Relaxed structures: GaTe

In GaTe, every Ga atom was replaced by Al, Fe or Zn. Each began in the structure of GaTe, and the atoms and the lattice relaxed within its symmetry.

GaTe (Fm-3m), relaxed in PBEsol (Quantum ESPRESSO):
{"group": "Fm-3m", "cell": {"a": 5.792}, "sites": [["Ga", "4a", 0, 0, 0], ["Te", "4b", 0, 0, 0.5]]}

GaTe (Fm-3m), relaxed in AM05 (VASP):
{"group": "Fm-3m", "cell": {"a": 5.803}, "sites": [["Ga", "4a", 0, 0, 0], ["Te", "4b", 0, 0, 0.5]]}

GaTe (Fm-3m), relaxed in WC (SIESTA):
{"group": "Fm-3m", "cell": {"a": 5.862}, "sites": [["Ga", "4a", 0, 0, 0], ["Te", "4b", 0, 0, 0.5]]}

AlTe (Fm-3m), relaxed in AM05 (VASP):
{"group": "Fm-3m", "cell": {"a": 5.784}, "sites": [["Al", "4a", 0, 0, 0], ["Te", "4b", 0, 0, 0.5]]}

AlTe (Fm-3m), relaxed in WC (SIESTA):
{"group": "Fm-3m", "cell": {"a": 5.84}, "sites": [["Al", "4a", 0, 0, 0], ["Te", "4b", 0, 0, 0.5]]}

FeTe (Fm-3m), spin-polarized, not the ground state, unstable to distortion according to a learned potential, relaxed in PBEsol (Quantum ESPRESSO) (doubtful):
{"group": "Fm-3m", "cell": {"a": 5.38}, "sites": [["Fe", "4a", 0, 0, 0], ["Te", "4b", 0, 0, 0.5]]}

FeTe (Fm-3m), spin-polarized, not the ground state, unstable to distortion according to a learned potential, relaxed in AM05 (VASP):
{"group": "Fm-3m", "cell": {"a": 5.316}, "sites": [["Fe", "4a", 0, 0, 0], ["Te", "4b", 0, 0, 0.5]]}

FeTe (Fm-3m), spin-polarized, not the ground state, unstable to distortion according to a learned potential, relaxed in r2SCAN (GPAW) (doubtful):
{"group": "Fm-3m", "cell": {"a": 5.585}, "sites": [["Fe", "4a", 0, 0, 0], ["Te", "4b", 0, 0, 0.5]]}

FeTe (Fm-3m), spin-polarized, not the ground state, unstable to distortion according to a learned potential, relaxed in WC (SIESTA):
{"group": "Fm-3m", "cell": {"a": 5.451}, "sites": [["Fe", "4a", 0, 0, 0], ["Te", "4b", 0, 0, 0.5]]}

ZnTe (Fm-3m), unstable to distortion according to a learned potential, relaxed in AM05 (VASP):
{"group": "Fm-3m", "cell": {"a": 5.665}, "sites": [["Te", "4b", 0, 0, 0.5], ["Zn", "4a", 0, 0, 0]]}

ZnTe (Fm-3m), unstable to distortion according to a learned potential, relaxed in r2SCAN (GPAW):
{"group": "Fm-3m", "cell": {"a": 5.72}, "sites": [["Te", "4b", 0, 0, 0.5], ["Zn", "4a", 0, 0, 0]]}

ZnTe (Fm-3m), unstable to distortion according to a learned potential, relaxed in WC (SIESTA):
{"group": "Fm-3m", "cell": {"a": 5.707}, "sites": [["Te", "4b", 0, 0, 0.5], ["Zn", "4a", 0, 0, 0]]}

FeTe (Fm-3m), held on the lattice of GaTe, spin-polarized, relaxed in PBEsol (Quantum ESPRESSO):
{"group": "Fm-3m", "cell": {"a": 5.792}, "sites": [["Fe", "4a", 0, 0, 0], ["Te", "4b", 0, 0, 0.5]]}

FeTe (Fm-3m), held on the lattice of GaTe, spin-polarized, relaxed in AM05 (VASP):
{"group": "Fm-3m", "cell": {"a": 5.803}, "sites": [["Fe", "4a", 0, 0, 0], ["Te", "4b", 0, 0, 0.5]]}

FeTe (Fm-3m), held on the lattice of GaTe, spin-polarized, relaxed in r2SCAN (GPAW):
{"group": "Fm-3m", "cell": {"a": 5.843}, "sites": [["Fe", "4a", 0, 0, 0], ["Te", "4b", 0, 0, 0.5]]}

FeTe (Fm-3m), held on the lattice of GaTe, spin-polarized, relaxed in WC (SIESTA):
{"group": "Fm-3m", "cell": {"a": 5.862}, "sites": [["Fe", "4a", 0, 0, 0], ["Te", "4b", 0, 0, 0.5]]}
